Relaxed structures from a DFT study of tBuCOOH adsorbed on bare RuO2(110)

They can include metastable forms and reference structures, such as a clean host or a free molecule. Learned potentials proposed many of the starting structures, and made any amorphous part.

A slab (C5H10O74Ru36, net moment 9.5 μB), relaxed in r2SCAN+rVV10 with the first 36 atoms held:
125
Lattice="11.253 0 0 -4.1649 10.4539 0 0 0 30" pbc="T T F"
O 0 0 5
O 8.683 1.742 5
O 6.114 3.484 5
O 3.544 5.227 5
O 0.975 6.969 5
O -1.594 8.711 5
O 2.367 0.725 6.229
Ru 4.341 0.871 6.229
Ru 9.967 0.871 6.229
O 6.316 1.017 6.229
O -0.202 2.467 6.229
Ru 1.772 2.613 6.229
Ru 7.398 2.613 6.229
O 3.747 2.759 6.229
O 8.481 4.21 6.229
Ru -0.797 4.356 6.229
Ru 4.829 4.356 6.229
O 1.177 4.501 6.229
O 5.911 5.952 6.229
Ru 2.26 6.098 6.229
Ru 7.886 6.098 6.229
O -1.392 6.244 6.229
O 3.342 7.694 6.229
Ru -0.31 7.84 6.229
Ru 5.316 7.84 6.229
O 7.29 7.986 6.229
O 0.773 9.436 6.229
Ru -2.879 9.582 6.229
Ru 2.747 9.582 6.229
O 4.721 9.728 6.229
O 0 0 7.457
O 8.683 1.742 7.457
O 6.114 3.484 7.457
O 3.544 5.227 7.457
O 0.975 6.969 7.457
O -1.594 8.711 7.457
O 4.347 0.877 8.1
O 1.774 2.62 8.101
O -0.803 4.362 8.11
O 7.887 6.096 8.11
O 5.322 7.838 8.104
O 2.751 9.587 8.099
Ru 5.631 0.004 9.325
Ru 3.06 1.747 9.321
Ru 0.482 3.491 9.329
Ru 6.614 6.961 9.342
Ru 4.035 8.713 9.321
Ru 0.007 0 9.411
O 1.979 0.151 9.365
O 6.715 1.597 9.387
Ru 8.69 1.743 9.416
O -0.59 1.888 9.373
O 4.138 3.344 9.384
Ru 6.115 3.486 9.422
O 8.089 3.632 9.387
O 1.567 5.087 9.382
Ru 3.543 5.234 9.412
Ru 9.161 5.232 9.352
O 5.52 5.375 9.382
O -1.003 6.826 9.383
Ru 0.973 6.976 9.409
O 2.949 7.121 9.37
O 7.688 8.564 9.377
Ru -1.593 8.717 9.409
O 0.381 8.864 9.368
O 5.12 10.308 9.38
O 4.344 0.872 10.564
O 1.771 2.614 10.557
O -0.801 4.343 10.581
O 7.877 6.101 10.619
O 5.318 7.841 10.561
O 2.751 9.584 10.565
O 0.024 0.001 11.336
O 8.722 1.737 11.346
O 6.112 3.485 11.338
O 3.537 5.264 11.342
O 0.979 6.999 11.329
O -1.588 8.74 11.33
Ru 4.355 0.883 12.414
Ru 1.784 2.623 12.408
Ru -0.789 4.368 12.447
Ru 5.326 7.841 12.408
Ru 2.762 9.592 12.417
Ru 7.894 6.101 12.541
O -1.388 6.246 12.511
O 2.396 0.757 12.63
O 6.325 1.014 12.58
O -0.167 2.489 12.622
Ru 7.427 2.607 12.593
O 3.745 2.761 12.578
O 8.491 4.214 12.577
Ru 4.809 4.381 12.598
O 1.178 4.492 12.573
O 5.909 5.966 12.594
O 3.359 7.726 12.628
Ru -0.312 7.855 12.64
O 7.277 7.982 12.604
O 0.799 9.473 12.632
O 4.729 9.709 12.617
Ru 10.003 0.867 12.675
Ru 2.244 6.119 12.664
Ru -2.872 9.587 12.668
O 3.504 5.248 13.745
O 0.032 0.001 13.804
O 8.731 1.728 13.751
O 6.077 3.445 13.838
O 0.952 6.985 13.781
O -1.585 8.723 13.778
H -0.526 5.179 14.395
O 8.035 6.117 14.54
H 6.446 3.908 14.67
H -1.198 3.516 14.865
C -0.773 4.467 15.207
C 8.171 5.223 15.469
H -1.21 7.214 15.602
H 0.187 4.258 15.685
O 7.295 4.411 15.778
C -1.73 5.182 16.187
C -1.223 6.589 16.494
H -0.211 6.537 16.899
H 9.116 3.322 17.239
H -1.864 7.07 17.236
C 9.421 4.345 17.459
H -0.862 4.325 17.96
H 8.689 4.775 18.143

A slab (C5H10O74Ru36, net moment 9.5 μB), relaxed in r2SCAN+rVV10 with the first 36 atoms held:
125
Lattice="11.253 0 0 -4.1649 10.4539 0 0 0 30" pbc="T T F"
O 0 0 5
O 8.683 1.742 5
O 6.114 3.484 5
O 3.544 5.227 5
O 0.975 6.969 5
O -1.594 8.711 5
O 2.367 0.725 6.229
Ru 4.341 0.871 6.229
Ru 9.967 0.871 6.229
O 6.316 1.017 6.229
O -0.202 2.467 6.229
Ru 1.772 2.613 6.229
Ru 7.398 2.613 6.229
O 3.747 2.759 6.229
O 8.481 4.21 6.229
Ru -0.797 4.356 6.229
Ru 4.829 4.356 6.229
O 1.177 4.501 6.229
O 5.911 5.952 6.229
Ru 2.26 6.098 6.229
Ru 7.886 6.098 6.229
O -1.392 6.244 6.229
O 3.342 7.694 6.229
Ru -0.31 7.84 6.229
Ru 5.316 7.84 6.229
O 7.29 7.986 6.229
O 0.773 9.436 6.229
Ru -2.879 9.582 6.229
Ru 2.747 9.582 6.229
O 4.721 9.728 6.229
O 0 0 7.457
O 8.683 1.742 7.457
O 6.114 3.484 7.457
O 3.544 5.227 7.457
O 0.975 6.969 7.457
O -1.594 8.711 7.457
O 4.34 0.871 8.11
O 1.78 2.61 8.109
O -0.792 4.359 8.101
O 7.89 6.106 8.1
O 5.319 7.846 8.099
O 2.742 9.587 8.104
Ru 5.614 0.008 9.342
Ru 0.495 3.482 9.328
Ru -2.079 5.231 9.321
Ru 6.603 6.975 9.325
Ru 4.032 8.716 9.321
Ru -0.002 0.006 9.415
O 1.975 0.147 9.387
O 6.706 1.599 9.377
Ru 3.066 1.735 9.352
Ru 8.681 1.748 9.412
O -0.597 1.893 9.373
O 4.143 3.336 9.383
Ru 6.118 3.488 9.409
O 8.091 3.636 9.365
O 1.576 5.08 9.381
Ru 3.551 5.228 9.409
O 5.524 5.377 9.368
O -0.994 6.824 9.384
Ru 0.981 6.97 9.412
O 2.955 7.117 9.37
O 7.682 8.571 9.387
Ru -1.594 8.713 9.422
O 0.381 8.859 9.382
O 5.111 10.313 9.38
O 4.348 0.863 10.619
O 1.762 2.605 10.58
O -0.797 4.354 10.557
O 7.886 6.1 10.564
O 5.315 7.844 10.565
O 2.746 9.584 10.561
O 11.234 0.034 11.346
O 8.675 1.764 11.336
O 6.137 3.502 11.331
O 3.57 5.241 11.329
O 1.011 6.976 11.342
O -1.594 8.709 11.338
Ru 1.78 2.625 12.446
Ru -0.794 4.37 12.407
Ru 7.891 6.114 12.414
Ru 5.319 7.857 12.417
Ru 2.743 9.592 12.408
Ru 4.341 0.88 12.542
O 3.746 2.764 12.51
O 2.366 0.735 12.576
O 6.316 1.002 12.605
O -0.196 2.508 12.62
O 8.499 4.247 12.63
Ru 4.842 4.359 12.64
O 1.167 4.499 12.572
O 5.935 5.99 12.632
O -1.391 6.242 12.578
O 3.363 7.722 12.628
Ru -0.28 7.83 12.598
O 7.284 7.993 12.579
O 0.785 9.439 12.595
Ru -2.897 9.606 12.593
O 4.699 9.728 12.617
Ru 9.95 0.901 12.675
Ru 7.399 2.622 12.668
Ru 2.284 6.091 12.664
O 11.221 0.038 13.75
O 1.008 6.939 13.745
O 8.672 1.771 13.804
O 6.12 3.497 13.778
O 3.567 5.21 13.781
O -1.619 8.661 13.838
H 2.437 3.172 14.388
O 4.298 1.017 14.541
H -1.327 9.175 14.67
H 1.136 1.934 14.852
C 1.861 2.68 15.196
C 3.415 0.812 15.468
H 4.573 3.288 15.61
H 1.31 3.496 15.67
O -1.179 10.152 15.778
C 2.872 2.054 16.181
C 3.991 3.045 16.497
H 3.565 3.967 16.899
H 1.289 0.987 17.223
H 4.669 2.628 17.245
C 2.123 1.65 17.449
H 1.74 2.544 17.946
H 2.788 1.131 18.139

A slab (C5H10O74Ru36, net moment 9.5 μB), relaxed in r2SCAN+rVV10 with the first 36 atoms held:
125
Lattice="11.253 0 0 -4.1649 10.4539 0 0 0 30" pbc="T T F"
O 0 0 5
O 8.683 1.742 5
O 6.114 3.484 5
O 3.544 5.227 5
O 0.975 6.969 5
O -1.594 8.711 5
O 2.367 0.725 6.229
Ru 4.341 0.871 6.229
Ru 9.967 0.871 6.229
O 6.316 1.017 6.229
O -0.202 2.467 6.229
Ru 1.772 2.613 6.229
Ru 7.398 2.613 6.229
O 3.747 2.759 6.229
O 8.481 4.21 6.229
Ru -0.797 4.356 6.229
Ru 4.829 4.356 6.229
O 1.177 4.501 6.229
O 5.911 5.952 6.229
Ru 2.26 6.098 6.229
Ru 7.886 6.098 6.229
O -1.392 6.244 6.229
O 3.342 7.694 6.229
Ru -0.31 7.84 6.229
Ru 5.316 7.84 6.229
O 7.29 7.986 6.229
O 0.773 9.436 6.229
Ru -2.879 9.582 6.229
Ru 2.747 9.582 6.229
O 4.721 9.728 6.229
O 0 0 7.457
O 8.683 1.742 7.457
O 6.114 3.484 7.457
O 3.544 5.227 7.457
O 0.975 6.969 7.457
O -1.594 8.711 7.457
O 4.347 0.864 8.11
O 1.771 2.606 8.101
O -0.803 4.349 8.1
O 7.881 6.093 8.099
O 5.31 7.842 8.104
O 2.745 9.584 8.11
Ru 3.062 1.735 9.329
Ru 0.484 3.479 9.321
Ru 9.166 5.222 9.325
Ru 6.597 6.967 9.32
Ru 4.019 8.72 9.342
O 1.977 0.139 9.381
O 6.708 1.595 9.387
Ru 8.682 1.74 9.422
O -0.594 1.882 9.385
O 4.134 3.338 9.373
Ru 6.107 3.484 9.416
O 8.083 3.629 9.387
O 1.565 5.076 9.365
Ru 3.538 5.226 9.412
O 5.512 5.372 9.38
O -1.002 6.816 9.368
Ru 0.973 6.963 9.409
O 2.945 7.116 9.378
O 7.684 8.559 9.369
Ru -1.594 8.704 9.409
O 0.383 8.854 9.383
O 5.113 10.306 9.382
Ru 1.472 10.448 9.352
Ru 7.089 10.447 9.411
O 4.345 0.883 10.581
O 1.773 2.612 10.557
O -0.8 4.354 10.564
O 7.882 6.097 10.565
O 5.315 7.84 10.561
O 2.756 9.579 10.619
O 8.686 1.741 11.338
O 6.075 3.488 11.346
O 3.521 5.225 11.336
O 0.967 6.94 11.33
O -1.6 8.681 11.329
O 7.095 10.416 11.341
Ru 4.333 0.857 12.447
Ru 1.76 2.603 12.408
Ru -0.811 4.343 12.414
Ru 7.871 6.088 12.417
Ru 5.306 7.838 12.408
O 0.767 9.434 12.51
Ru 2.738 9.579 12.542
O 2.366 0.734 12.573
Ru 9.989 0.845 12.598
O 6.306 1.012 12.577
O -0.201 2.465 12.578
Ru 7.37 2.619 12.593
O 3.711 2.737 12.622
O 8.472 4.212 12.579
O 1.148 4.469 12.63
O 5.903 5.971 12.616
O -1.42 6.206 12.632
O 3.356 7.698 12.603
Ru -0.309 7.825 12.64
O 7.273 7.954 12.628
O 4.724 9.714 12.595
Ru 4.794 4.36 12.675
Ru 2.251 6.093 12.668
Ru -2.865 9.561 12.664
O -4.125 10.432 13.746
O 8.721 1.781 13.838
O 6.066 3.499 13.751
O 3.513 5.225 13.804
O 0.964 6.957 13.778
O -1.572 8.695 13.782
H 4.071 0.043 14.396
O 2.595 9.563 14.54
H 8.353 1.319 14.67
H 4.742 1.707 14.865
C 4.318 0.756 15.207
C 6.628 0.002 15.47
H 0.59 8.464 15.609
H 3.358 0.965 15.686
O 7.505 0.813 15.778
C 5.276 0.044 16.188
C 0.604 9.091 16.499
H -0.409 9.145 16.904
H 5.682 1.906 17.236
H 1.244 8.612 17.243
C 5.377 0.884 17.458
H 4.408 0.905 17.96
H 6.111 0.456 18.143

A slab (C5H10O74Ru36, net moment 9.1 μB), relaxed in r2SCAN+rVV10 with the first 36 atoms held:
125
Lattice="11.253 0 0 -4.1649 10.4539 0 0 0 30" pbc="T T F"
O 0 0 5
O 8.683 1.742 5
O 6.114 3.484 5
O 3.544 5.227 5
O 0.975 6.969 5
O -1.594 8.711 5
O 2.367 0.725 6.229
Ru 4.341 0.871 6.229
Ru 9.967 0.871 6.229
O 6.316 1.017 6.229
O -0.202 2.467 6.229
Ru 1.772 2.613 6.229
Ru 7.398 2.613 6.229
O 3.747 2.759 6.229
O 8.481 4.21 6.229
Ru -0.797 4.356 6.229
Ru 4.829 4.356 6.229
O 1.177 4.501 6.229
O 5.911 5.952 6.229
Ru 2.26 6.098 6.229
Ru 7.886 6.098 6.229
O -1.392 6.244 6.229
O 3.342 7.694 6.229
Ru -0.31 7.84 6.229
Ru 5.316 7.84 6.229
O 7.29 7.986 6.229
O 0.773 9.436 6.229
Ru -2.879 9.582 6.229
Ru 2.747 9.582 6.229
O 4.721 9.728 6.229
O 0 0 7.457
O 8.683 1.742 7.457
O 6.114 3.484 7.457
O 3.544 5.227 7.457
O 0.975 6.969 7.457
O -1.594 8.711 7.457
O 4.338 0.869 8.106
O 1.771 2.608 8.107
O -0.802 4.354 8.101
O 7.886 6.1 8.102
O 5.319 7.842 8.102
O 2.751 9.582 8.101
Ru 5.622 0.003 9.328
Ru 3.056 1.74 9.341
Ru 0.49 3.478 9.328
Ru -2.083 5.226 9.327
Ru 6.602 6.971 9.33
Ru 4.034 8.713 9.326
O 1.976 0.144 9.389
O 6.705 1.598 9.376
Ru 8.68 1.744 9.412
O -0.598 1.887 9.384
O 4.136 3.338 9.374
Ru 6.111 3.488 9.41
O 8.087 3.632 9.377
O 1.569 5.077 9.367
Ru 3.543 5.228 9.408
O 5.517 5.376 9.374
O -0.996 6.818 9.376
Ru 0.978 6.965 9.412
O 2.951 7.117 9.369
O 7.685 8.563 9.384
Ru -1.592 8.706 9.411
O 0.383 8.854 9.378
O 5.11 10.309 9.382
Ru 7.087 10.452 9.425
O 4.365 0.854 10.582
O 1.75 2.632 10.582
O -0.796 4.35 10.568
O 7.886 6.098 10.574
O 5.316 7.841 10.573
O 2.744 9.585 10.567
O 6.117 3.509 11.33
O 3.542 5.25 11.332
O 0.992 6.951 11.339
O -1.576 8.664 11.341
O 7.06 10.432 11.343
O 8.66 1.758 11.351
O 2.355 0.694 12.412
O 3.742 2.76 12.448
Ru -0.787 4.336 12.42
Ru 7.891 6.094 12.427
Ru 5.311 7.844 12.425
Ru 2.73 9.592 12.419
Ru 4.313 0.878 12.479
Ru 1.792 2.583 12.478
Ru 9.929 0.89 12.6
O 6.283 1.01 12.63
O -0.194 2.453 12.609
O 8.494 4.229 12.627
Ru 4.821 4.362 12.639
O 1.173 4.462 12.641
O 5.925 5.98 12.635
O -1.393 6.204 12.628
O 3.352 7.722 12.63
O 7.283 7.973 12.621
O 0.779 9.449 12.63
Ru -2.851 9.549 12.573
O 4.702 9.723 12.607
Ru 7.368 2.626 12.676
Ru 2.26 6.087 12.673
Ru -0.283 7.818 12.677
O -1.557 8.685 13.745
O 8.64 1.773 13.759
O 6.078 3.503 13.789
O 3.545 5.212 13.787
O 0.995 6.948 13.81
O 7.09 10.444 13.888
O 4.003 1.094 14.501
O 2.067 2.296 14.507
H 0.391 0.574 14.552
C 3.062 1.721 15.069
H 4.416 3.586 16.437
H 2.692 3.978 16.473
C 3.118 1.84 16.586
H 5.18 1.187 16.779
H 0.968 2.143 16.775
H 1.479 0.448 16.94
C 3.455 3.313 16.878
H -0.165 10.334 16.914
C 4.194 0.925 17.162
C 1.744 1.485 17.166
H 3.517 3.457 17.959
H 4.206 1.028 18.249
H 1.771 1.592 18.251

A slab (C5H10O74Ru36, net moment 9.5 μB), relaxed in r2SCAN+rVV10 with the first 36 atoms held:
125
Lattice="11.253 0 0 -4.1649 10.4539 0 0 0 30" pbc="T T F"
O 0 0 5
O 8.683 1.742 5
O 6.114 3.484 5
O 3.544 5.227 5
O 0.975 6.969 5
O -1.594 8.711 5
O 2.367 0.725 6.229
Ru 4.341 0.871 6.229
Ru 9.967 0.871 6.229
O 6.316 1.017 6.229
O -0.202 2.467 6.229
Ru 1.772 2.613 6.229
Ru 7.398 2.613 6.229
O 3.747 2.759 6.229
O 8.481 4.21 6.229
Ru -0.797 4.356 6.229
Ru 4.829 4.356 6.229
O 1.177 4.501 6.229
O 5.911 5.952 6.229
Ru 2.26 6.098 6.229
Ru 7.886 6.098 6.229
O -1.392 6.244 6.229
O 3.342 7.694 6.229
Ru -0.31 7.84 6.229
Ru 5.316 7.84 6.229
O 7.29 7.986 6.229
O 0.773 9.436 6.229
Ru -2.879 9.582 6.229
Ru 2.747 9.582 6.229
O 4.721 9.728 6.229
O 0 0 7.457
O 8.683 1.742 7.457
O 6.114 3.484 7.457
O 3.544 5.227 7.457
O 0.975 6.969 7.457
O -1.594 8.711 7.457
O 4.338 0.862 8.1
O 1.766 2.608 8.101
O -0.806 4.358 8.109
O 7.888 6.097 8.11
O 5.32 7.835 8.104
O 2.744 9.576 8.099
Ru 3.053 1.736 9.321
Ru 0.479 3.486 9.328
Ru 6.613 6.959 9.342
Ru 4.031 8.706 9.321
Ru 1.459 10.447 9.325
O 1.969 0.144 9.384
O 6.703 1.591 9.368
Ru 8.677 1.74 9.409
O -0.602 1.887 9.382
O 4.136 3.331 9.364
Ru 6.11 3.48 9.409
O 8.084 3.631 9.383
O 1.571 5.074 9.373
Ru 3.546 5.22 9.412
Ru 9.162 5.233 9.352
O 5.521 5.368 9.378
O -1.001 6.821 9.387
Ru 0.976 6.962 9.416
O 2.951 7.108 9.38
O 7.682 8.563 9.382
Ru -1.597 8.708 9.422
O 0.381 8.851 9.387
O 5.108 10.305 9.369
Ru 7.081 10.451 9.411
O 4.341 0.867 10.564
O 1.771 2.613 10.557
O -0.787 4.362 10.58
O 7.88 6.104 10.619
O 5.316 7.838 10.561
O 2.747 9.578 10.565
O 8.657 1.726 11.329
O 6.09 3.465 11.331
O 3.552 5.203 11.336
O 0.993 6.933 11.346
O -1.597 8.712 11.338
O 7.051 10.445 11.342
Ru 4.335 0.852 12.414
Ru 1.768 2.596 12.407
Ru -0.806 4.341 12.447
Ru 5.319 7.829 12.408
Ru 2.743 9.563 12.417
O 8.48 4.203 12.51
Ru 7.886 6.087 12.541
O 2.365 0.724 12.578
O 6.292 0.976 12.632
O -0.193 2.468 12.572
Ru 7.384 2.607 12.64
O 3.727 2.719 12.63
O 1.17 4.458 12.621
O 5.91 5.965 12.604
O -1.393 6.232 12.577
O 3.362 7.692 12.617
Ru -0.295 7.814 12.593
O 7.277 7.982 12.595
O 0.778 9.427 12.58
Ru -2.912 9.59 12.598
O 4.698 9.699 12.628
Ru 9.943 0.875 12.663
Ru 4.827 4.345 12.668
Ru 2.276 6.065 12.675
O 11.218 0.027 13.745
O 8.66 1.756 13.781
O 6.107 3.469 13.778
O 3.554 5.196 13.804
O 1.005 6.928 13.75
O -1.573 8.759 13.839
H -1.466 3.787 14.389
O 7.926 5.947 14.54
H -1.865 8.243 14.67
H -0.169 5.033 14.847
C -0.89 4.284 15.194
C -2.444 6.151 15.467
H 7.649 3.677 15.606
H -0.333 3.473 15.67
O -2.014 7.265 15.778
C -1.902 4.908 16.18
C 8.232 3.916 16.494
H 8.658 2.993 16.892
H 7.555 4.332 17.243
H -0.317 5.971 17.224
C -1.153 5.31 17.448
H -0.774 4.415 17.945
H -1.819 5.831 18.138

A slab (C5H10O74Ru36, net moment 9.4 μB), relaxed in r2SCAN+rVV10 with the first 36 atoms held:
125
Lattice="11.253 0 0 -4.1649 10.4539 0 0 0 30" pbc="T T F"
O 0 0 5
O 8.683 1.742 5
O 6.114 3.484 5
O 3.544 5.227 5
O 0.975 6.969 5
O -1.594 8.711 5
O 2.367 0.725 6.229
Ru 4.341 0.871 6.229
Ru 9.967 0.871 6.229
O 6.316 1.017 6.229
O -0.202 2.467 6.229
Ru 1.772 2.613 6.229
Ru 7.398 2.613 6.229
O 3.747 2.759 6.229
O 8.481 4.21 6.229
Ru -0.797 4.356 6.229
Ru 4.829 4.356 6.229
O 1.177 4.501 6.229
O 5.911 5.952 6.229
Ru 2.26 6.098 6.229
Ru 7.886 6.098 6.229
O -1.392 6.244 6.229
O 3.342 7.694 6.229
Ru -0.31 7.84 6.229
Ru 5.316 7.84 6.229
O 7.29 7.986 6.229
O 0.773 9.436 6.229
Ru -2.879 9.582 6.229
Ru 2.747 9.582 6.229
O 4.721 9.728 6.229
O 0 0 7.457
O 8.683 1.742 7.457
O 6.114 3.484 7.457
O 3.544 5.227 7.457
O 0.975 6.969 7.457
O -1.594 8.711 7.457
O 4.338 0.864 8.101
O 1.77 2.608 8.099
O -0.803 4.359 8.104
O 7.887 6.1 8.105
O 5.32 7.836 8.105
O 2.744 9.577 8.1
Ru 3.054 1.738 9.325
Ru 0.485 3.483 9.319
Ru 9.157 5.237 9.341
Ru 6.616 6.961 9.342
Ru 4.031 8.708 9.321
Ru 1.46 10.448 9.325
Ru 11.246 -0.001 9.415
O 1.969 0.145 9.386
O 6.704 1.592 9.37
Ru 8.677 1.742 9.413
O -0.6 1.888 9.379
O 4.138 3.333 9.37
Ru 6.111 3.481 9.412
O 8.084 3.633 9.379
O 1.572 5.075 9.373
Ru 3.547 5.221 9.412
O 5.523 5.37 9.379
O -1.001 6.822 9.384
Ru 0.976 6.963 9.416
O 2.951 7.11 9.38
O 7.683 8.565 9.384
Ru -1.596 8.71 9.423
O 0.381 8.852 9.386
O 5.108 10.308 9.373
O 4.341 0.869 10.565
O 1.77 2.612 10.565
O -0.796 4.358 10.554
O 7.888 6.104 10.618
O 5.32 7.842 10.558
O 2.747 9.579 10.567
O 11.218 0 11.345
O 8.662 1.737 11.336
O 6.105 3.47 11.335
O 3.549 5.206 11.336
O 0.988 6.94 11.347
O -1.594 8.711 11.341
Ru 4.335 0.859 12.415
Ru 1.765 2.604 12.417
Ru -0.802 4.351 12.399
Ru 5.316 7.832 12.405
Ru 2.742 9.571 12.419
Ru 7.886 6.09 12.545
O 2.367 0.727 12.583
O 6.292 0.984 12.63
O -0.204 2.486 12.607
O 3.727 2.723 12.627
O 8.502 4.206 12.568
O 1.163 4.471 12.622
O 5.904 5.968 12.579
O -1.387 6.226 12.589
O 3.361 7.699 12.608
Ru -0.293 7.817 12.606
O 7.278 7.98 12.607
O 0.775 9.435 12.59
Ru -2.905 9.591 12.603
O 4.699 9.702 12.627
Ru 9.942 0.878 12.674
Ru 7.392 2.611 12.663
Ru 4.83 4.346 12.66
Ru 2.277 6.075 12.672
O 11.22 0.024 13.747
O 1.009 6.944 13.749
O 8.656 1.746 13.797
O 6.105 3.472 13.784
O 3.556 5.198 13.795
O -1.59 8.725 13.844
O 7.803 5.904 14.526
H -2.014 8.223 14.653
H 5.426 5.537 15.621
C 7.934 6.559 15.627
O -2.69 7.618 15.76
H 7.296 3.913 15.988
H 5.424 7.12 16.43
C 5.708 6.068 16.53
C 7.212 5.925 16.813
C 7.581 4.44 16.898
H 8.654 4.31 17.058
H 5.139 5.648 17.363
H 7.058 3.987 17.743
C 7.581 6.648 18.104
H 7.315 7.704 18.057
H -2.601 6.582 18.301
H 7.047 6.191 18.94

A slab (C5H10O74Ru36, net moment 9.5 μB), relaxed in r2SCAN+rVV10 with the first 36 atoms held:
125
Lattice="11.253 0 0 -4.1649 10.4539 0 0 0 30" pbc="T T F"
O 0 0 5
O 8.683 1.742 5
O 6.114 3.484 5
O 3.544 5.227 5
O 0.975 6.969 5
O -1.594 8.711 5
O 2.367 0.725 6.229
Ru 4.341 0.871 6.229
Ru 9.967 0.871 6.229
O 6.316 1.017 6.229
O -0.202 2.467 6.229
Ru 1.772 2.613 6.229
Ru 7.398 2.613 6.229
O 3.747 2.759 6.229
O 8.481 4.21 6.229
Ru -0.797 4.356 6.229
Ru 4.829 4.356 6.229
O 1.177 4.501 6.229
O 5.911 5.952 6.229
Ru 2.26 6.098 6.229
Ru 7.886 6.098 6.229
O -1.392 6.244 6.229
O 3.342 7.694 6.229
Ru -0.31 7.84 6.229
Ru 5.316 7.84 6.229
O 7.29 7.986 6.229
O 0.773 9.436 6.229
Ru -2.879 9.582 6.229
Ru 2.747 9.582 6.229
O 4.721 9.728 6.229
O 0 0 7.457
O 8.683 1.742 7.457
O 6.114 3.484 7.457
O 3.544 5.227 7.457
O 0.975 6.969 7.457
O -1.594 8.711 7.457
O 4.337 0.863 8.1
O 1.766 2.609 8.101
O -0.806 4.358 8.109
O 7.888 6.097 8.11
O 5.321 7.835 8.104
O 2.744 9.576 8.099
Ru 3.053 1.737 9.321
Ru 0.479 3.486 9.328
Ru 6.614 6.96 9.342
Ru 4.031 8.707 9.321
Ru 1.459 10.447 9.325
O 1.969 0.144 9.384
O 6.703 1.591 9.368
Ru 8.677 1.74 9.409
O -0.602 1.888 9.382
O 4.137 3.332 9.364
Ru 6.11 3.48 9.409
O 8.084 3.632 9.383
O 1.572 5.075 9.373
Ru 3.546 5.22 9.411
Ru 9.162 5.234 9.352
O 5.521 5.369 9.377
O -1.001 6.821 9.387
Ru 0.977 6.962 9.416
O 2.951 7.109 9.38
O 7.682 8.563 9.382
Ru -1.596 8.709 9.422
O 0.381 8.851 9.387
O 5.108 10.305 9.369
Ru 7.082 10.452 9.411
O 4.341 0.868 10.564
O 1.771 2.614 10.557
O -0.787 4.363 10.58
O 7.88 6.105 10.619
O 5.317 7.838 10.561
O 2.747 9.578 10.565
O 8.657 1.726 11.329
O 6.09 3.466 11.33
O 3.552 5.204 11.336
O 0.993 6.934 11.346
O -1.597 8.712 11.338
O 7.051 10.446 11.342
Ru 4.336 0.853 12.414
Ru 1.768 2.598 12.408
Ru -0.806 4.342 12.446
Ru 5.319 7.83 12.408
Ru 2.744 9.564 12.417
O 8.481 4.204 12.51
Ru 7.886 6.088 12.542
O 2.365 0.725 12.578
O 6.292 0.977 12.632
O -0.193 2.469 12.572
Ru 7.385 2.608 12.64
O 3.727 2.72 12.63
O 1.17 4.459 12.621
O 5.91 5.965 12.604
O -1.393 6.233 12.577
O 3.363 7.693 12.616
Ru -0.294 7.815 12.593
O 7.277 7.983 12.595
O 0.778 9.428 12.579
Ru -2.911 9.591 12.598
O 4.699 9.7 12.628
Ru 9.943 0.876 12.664
Ru 4.828 4.346 12.668
Ru 2.277 6.066 12.675
O 11.219 0.029 13.745
O 8.66 1.757 13.782
O 6.107 3.47 13.778
O 3.555 5.196 13.804
O 1.006 6.93 13.75
O -1.572 8.76 13.839
H -1.464 3.792 14.392
O 7.924 5.948 14.54
H -1.866 8.246 14.669
H -0.168 5.038 14.853
C -0.89 4.288 15.199
C -2.448 6.154 15.469
H 7.651 3.677 15.606
H -0.335 3.478 15.677
O -2.022 7.269 15.779
C -1.905 4.913 16.183
C 8.232 3.918 16.495
H 8.66 2.997 16.895
H 7.552 4.332 17.243
H -0.326 5.982 17.229
C -1.16 5.318 17.452
H -0.778 4.424 17.951
H -1.828 5.838 18.139
